Relaxed structures from a DFT study of MoOI2 adsorbed on Mo(110)

They can include metastable forms and reference structures, such as a clean host or a free molecule. Learned potentials proposed many of the starting structures, and made any amorphous part.

A slab (I2Mo65O), relaxed in rev-vdW-DF2 with the first 32 atoms held:
68
Lattice="10.9074 0 0 -3.6358 10.2836 0 0 0 22.5" pbc="T T F"
Mo 0 0 6
Mo 2.727 0 6
Mo 5.454 0 6
Mo 8.181 0 6
Mo -0.909 2.571 6
Mo 1.818 2.571 6
Mo 4.545 2.571 6
Mo 7.272 2.571 6
Mo -1.818 5.142 6
Mo 0.909 5.142 6
Mo 3.636 5.142 6
Mo 6.363 5.142 6
Mo -2.727 7.713 6
Mo 0 7.713 6
Mo 2.727 7.713 6
Mo 5.454 7.713 6
Mo 0.909 1.285 8.226
Mo 3.636 1.285 8.226
Mo 6.363 1.285 8.226
Mo 9.089 1.285 8.226
Mo 0 3.856 8.226
Mo 2.727 3.856 8.226
Mo 5.454 3.856 8.226
Mo 8.181 3.856 8.226
Mo -0.909 6.427 8.226
Mo 1.818 6.427 8.226
Mo 4.545 6.427 8.226
Mo 7.272 6.427 8.226
Mo -1.818 8.998 8.226
Mo 0.909 8.998 8.226
Mo 3.636 8.998 8.226
Mo 6.363 8.998 8.226
Mo 0.003 0.025 10.44
Mo 8.209 0.036 10.434
Mo 4.546 2.562 10.448
Mo 3.605 5.12 10.425
Mo 5.454 0.008 10.462
Mo -0.89 2.592 10.466
Mo 1.818 2.565 10.461
Mo 7.279 2.575 10.472
Mo -1.821 5.148 10.466
Mo 0.892 5.137 10.47
Mo 6.371 5.145 10.457
Mo 0.005 7.706 10.491
Mo 2.716 7.682 10.477
Mo 5.452 7.743 10.466
Mo 8.164 7.72 10.485
Mo -0.909 10.281 10.451
Mo 0.889 1.24 12.607
Mo 9.136 1.232 12.605
Mo 3.624 1.257 12.615
Mo 5.464 3.802 12.607
Mo 0.005 3.866 12.58
Mo 2.74 3.858 12.591
Mo 8.16 3.894 12.605
Mo 4.594 6.321 12.624
Mo -0.933 6.461 12.634
Mo -1.881 9.011 12.601
Mo 0.805 9.044 12.648
Mo 3.591 9.091 12.597
Mo 6.286 1.373 12.662
Mo 1.947 6.389 12.737
Mo 7.321 6.357 12.682
Mo 6.354 8.926 12.709
O 5.875 7.357 13.992
Mo 3.723 7.642 14.472
I 7.667 0.57 14.99
I 0.993 7.567 15.146

A slab (I2Mo65O), relaxed in rev-vdW-DF2 with the first 32 atoms held:
68
Lattice="10.9074 0 0 -3.6358 10.2836 0 0 0 22.5" pbc="T T F"
Mo 0 0 6
Mo 2.727 0 6
Mo 5.454 0 6
Mo 8.181 0 6
Mo -0.909 2.571 6
Mo 1.818 2.571 6
Mo 4.545 2.571 6
Mo 7.272 2.571 6
Mo -1.818 5.142 6
Mo 0.909 5.142 6
Mo 3.636 5.142 6
Mo 6.363 5.142 6
Mo -2.727 7.713 6
Mo 0 7.713 6
Mo 2.727 7.713 6
Mo 5.454 7.713 6
Mo 0.909 1.285 8.226
Mo 3.636 1.285 8.226
Mo 6.363 1.285 8.226
Mo 9.089 1.285 8.226
Mo 0 3.856 8.226
Mo 2.727 3.856 8.226
Mo 5.454 3.856 8.226
Mo 8.181 3.856 8.226
Mo -0.909 6.427 8.226
Mo 1.818 6.427 8.226
Mo 4.545 6.427 8.226
Mo 7.272 6.427 8.226
Mo -1.818 8.998 8.226
Mo 0.909 8.998 8.226
Mo 3.636 8.998 8.226
Mo 6.363 8.998 8.226
Mo 7.249 2.558 10.44
Mo 6.338 5.102 10.434
Mo 0.011 7.749 10.426
Mo 2.736 7.713 10.448
Mo 2.725 0.016 10.47
Mo 5.459 0.001 10.461
Mo 8.183 0 10.451
Mo 4.531 2.544 10.465
Mo 1.811 2.571 10.466
Mo 9.986 2.584 10.485
Mo 0.909 5.133 10.456
Mo 3.635 5.133 10.472
Mo 9.06 5.133 10.465
Mo -2.701 7.732 10.478
Mo 5.446 7.709 10.462
Mo -3.628 10.28 10.491
Mo 0.869 1.294 12.631
Mo 3.628 1.275 12.581
Mo 6.399 1.318 12.608
Mo 9.056 1.339 12.601
Mo 5.52 3.828 12.605
Mo 2.685 3.861 12.605
Mo -0.792 6.415 12.622
Mo 1.874 6.434 12.608
Mo 7.169 6.437 12.598
Mo 0.913 8.983 12.591
Mo 3.658 9.017 12.616
Mo 6.285 9.079 12.647
Mo 0.082 3.832 12.681
Mo 8.246 3.886 12.709
Mo 4.437 6.469 12.661
Mo -1.739 8.887 12.74
O -1.341 4.859 13.991
Mo -2.329 6.789 14.471
I 5.654 5.433 14.989
I -3.173 9.386 15.148

A slab (I2Mo65O), relaxed in rev-vdW-DF2 with the first 32 atoms held:
68
Lattice="10.9074 0 0 -3.6358 10.2836 0 0 0 22.5" pbc="T T F"
Mo 0 0 6
Mo 2.727 0 6
Mo 5.454 0 6
Mo 8.181 0 6
Mo -0.909 2.571 6
Mo 1.818 2.571 6
Mo 4.545 2.571 6
Mo 7.272 2.571 6
Mo -1.818 5.142 6
Mo 0.909 5.142 6
Mo 3.636 5.142 6
Mo 6.363 5.142 6
Mo -2.727 7.713 6
Mo 0 7.713 6
Mo 2.727 7.713 6
Mo 5.454 7.713 6
Mo 0.909 1.285 8.226
Mo 3.636 1.285 8.226
Mo 6.363 1.285 8.226
Mo 9.089 1.285 8.226
Mo 0 3.856 8.226
Mo 2.727 3.856 8.226
Mo 5.454 3.856 8.226
Mo 8.181 3.856 8.226
Mo -0.909 6.427 8.226
Mo 1.818 6.427 8.226
Mo 4.545 6.427 8.226
Mo 7.272 6.427 8.226
Mo -1.818 8.998 8.226
Mo 0.909 8.998 8.226
Mo 3.636 8.998 8.226
Mo 6.363 8.998 8.226
Mo 9.966 2.541 10.426
Mo 0.899 5.148 10.444
Mo -2.726 7.72 10.45
Mo 0.04 7.744 10.434
Mo -3.634 10.275 10.446
Mo 2.73 0.006 10.451
Mo 5.466 0.013 10.489
Mo 1.829 2.578 10.457
Mo 4.543 2.579 10.46
Mo 7.253 2.568 10.473
Mo 6.365 5.14 10.494
Mo 9.078 5.111 10.476
Mo 3.612 5.154 10.495
Mo 2.728 7.729 10.46
Mo 5.449 7.709 10.455
Mo 4.557 10.282 10.451
Mo 0.923 1.223 12.592
Mo 3.626 1.327 12.621
Mo 6.367 1.317 12.576
Mo 9.104 1.288 12.585
Mo 0.055 3.759 12.61
Mo 5.431 3.894 12.634
Mo 4.541 6.401 12.615
Mo -0.956 6.528 12.577
Mo 3.66 8.94 12.617
Mo 0.83 9.047 12.613
Mo 6.36 8.966 12.613
Mo -1.849 9.051 12.625
Mo 2.776 3.811 12.683
Mo 8.327 3.827 12.743
Mo 1.776 6.387 12.75
Mo 7.181 6.486 12.678
O 1.341 4.729 14.014
Mo -0.734 5.135 14.466
I 2.196 8.245 14.954
I 7.474 5.04 15.179

A slab (I2Mo65O), relaxed in rev-vdW-DF2 with the first 32 atoms held:
68
Lattice="10.9074 0 0 -3.6358 10.2836 0 0 0 22.5" pbc="T T F"
Mo 0 0 6
Mo 2.727 0 6
Mo 5.454 0 6
Mo 8.181 0 6
Mo -0.909 2.571 6
Mo 1.818 2.571 6
Mo 4.545 2.571 6
Mo 7.272 2.571 6
Mo -1.818 5.142 6
Mo 0.909 5.142 6
Mo 3.636 5.142 6
Mo 6.363 5.142 6
Mo -2.727 7.713 6
Mo 0 7.713 6
Mo 2.727 7.713 6
Mo 5.454 7.713 6
Mo 0.909 1.285 8.226
Mo 3.636 1.285 8.226
Mo 6.363 1.285 8.226
Mo 9.089 1.285 8.226
Mo 0 3.856 8.226
Mo 2.727 3.856 8.226
Mo 5.454 3.856 8.226
Mo 8.181 3.856 8.226
Mo -0.909 6.427 8.226
Mo 1.818 6.427 8.226
Mo 4.545 6.427 8.226
Mo 7.272 6.427 8.226
Mo -1.818 8.998 8.226
Mo 0.909 8.998 8.226
Mo 3.636 8.998 8.226
Mo 6.363 8.998 8.226
Mo -0.002 0.029 10.429
Mo 2.759 0.023 10.438
Mo 3.634 5.122 10.439
Mo 6.348 5.108 10.441
Mo -1.805 5.151 10.447
Mo 1.815 2.578 10.457
Mo 4.555 2.56 10.482
Mo 7.269 2.562 10.474
Mo 9.987 2.573 10.461
Mo 0.903 5.142 10.464
Mo -2.729 7.72 10.453
Mo 0.005 7.721 10.49
Mo 2.741 7.714 10.486
Mo 5.459 7.698 10.463
Mo 1.831 10.244 10.453
Mo 4.538 10.276 10.476
Mo 6.371 1.232 12.629
Mo 0.9 1.319 12.601
Mo 3.627 1.293 12.562
Mo 9.142 1.251 12.613
Mo 2.732 3.847 12.614
Mo 8.236 3.825 12.638
Mo -0.014 3.891 12.624
Mo 5.401 3.921 12.627
Mo 1.871 6.369 12.584
Mo 7.327 6.403 12.615
Mo -1.876 9.094 12.581
Mo -0.826 6.386 12.728
Mo 4.587 6.413 12.654
Mo 0.883 8.905 12.708
Mo 3.556 9.024 12.664
Mo 6.37 9.027 12.68
O -0.776 8.027 14.024
Mo 8.068 7.808 14.445
I 6.745 2.924 14.913
I 5.234 7.87 15.069

A slab (I2Mo65O), relaxed in rev-vdW-DF2 with the first 32 atoms held:
68
Lattice="10.9074 0 0 -3.6358 10.2836 0 0 0 22.5" pbc="T T F"
Mo 0 0 6
Mo 2.727 0 6
Mo 5.454 0 6
Mo 8.181 0 6
Mo -0.909 2.571 6
Mo 1.818 2.571 6
Mo 4.545 2.571 6
Mo 7.272 2.571 6
Mo -1.818 5.142 6
Mo 0.909 5.142 6
Mo 3.636 5.142 6
Mo 6.363 5.142 6
Mo -2.727 7.713 6
Mo 0 7.713 6
Mo 2.727 7.713 6
Mo 5.454 7.713 6
Mo 0.909 1.285 8.226
Mo 3.636 1.285 8.226
Mo 6.363 1.285 8.226
Mo 9.089 1.285 8.226
Mo 0 3.856 8.226
Mo 2.727 3.856 8.226
Mo 5.454 3.856 8.226
Mo 8.181 3.856 8.226
Mo -0.909 6.427 8.226
Mo 1.818 6.427 8.226
Mo 4.545 6.427 8.226
Mo 7.272 6.427 8.226
Mo -1.818 8.998 8.226
Mo 0.909 8.998 8.226
Mo 3.636 8.998 8.226
Mo 6.363 8.998 8.226
Mo -0.884 2.583 10.42
Mo 7.271 2.579 10.448
Mo -1.812 5.176 10.429
Mo 2.714 7.702 10.439
Mo -0.921 10.266 10.449
Mo 1.788 10.258 10.43
Mo 8.166 0.002 10.47
Mo 1.828 2.559 10.472
Mo 4.541 2.571 10.482
Mo 0.919 5.141 10.454
Mo 3.645 5.135 10.48
Mo 6.378 5.155 10.48
Mo -0.008 7.713 10.466
Mo 5.451 7.723 10.492
Mo 8.155 7.727 10.476
Mo 7.264 10.28 10.479
Mo 0.894 1.282 12.592
Mo 6.342 1.296 12.61
Mo 8.289 3.832 12.574
Mo 0.028 3.853 12.602
Mo -0.901 6.432 12.554
Mo 1.813 6.444 12.609
Mo 4.476 6.463 12.593
Mo -1.844 8.975 12.617
Mo 0.911 9.04 12.583
Mo 3.612 9.023 12.643
Mo 3.65 1.265 12.657
Mo 9.136 1.297 12.676
Mo 2.663 3.909 12.651
Mo 7.197 6.37 12.716
Mo 6.415 8.922 12.679
Mo 5.408 3.911 12.76
O 6.968 4.529 14.027
Mo 7.426 2.494 14.442
I 3.784 2.916 15.017
I 4.784 10.122 15.057
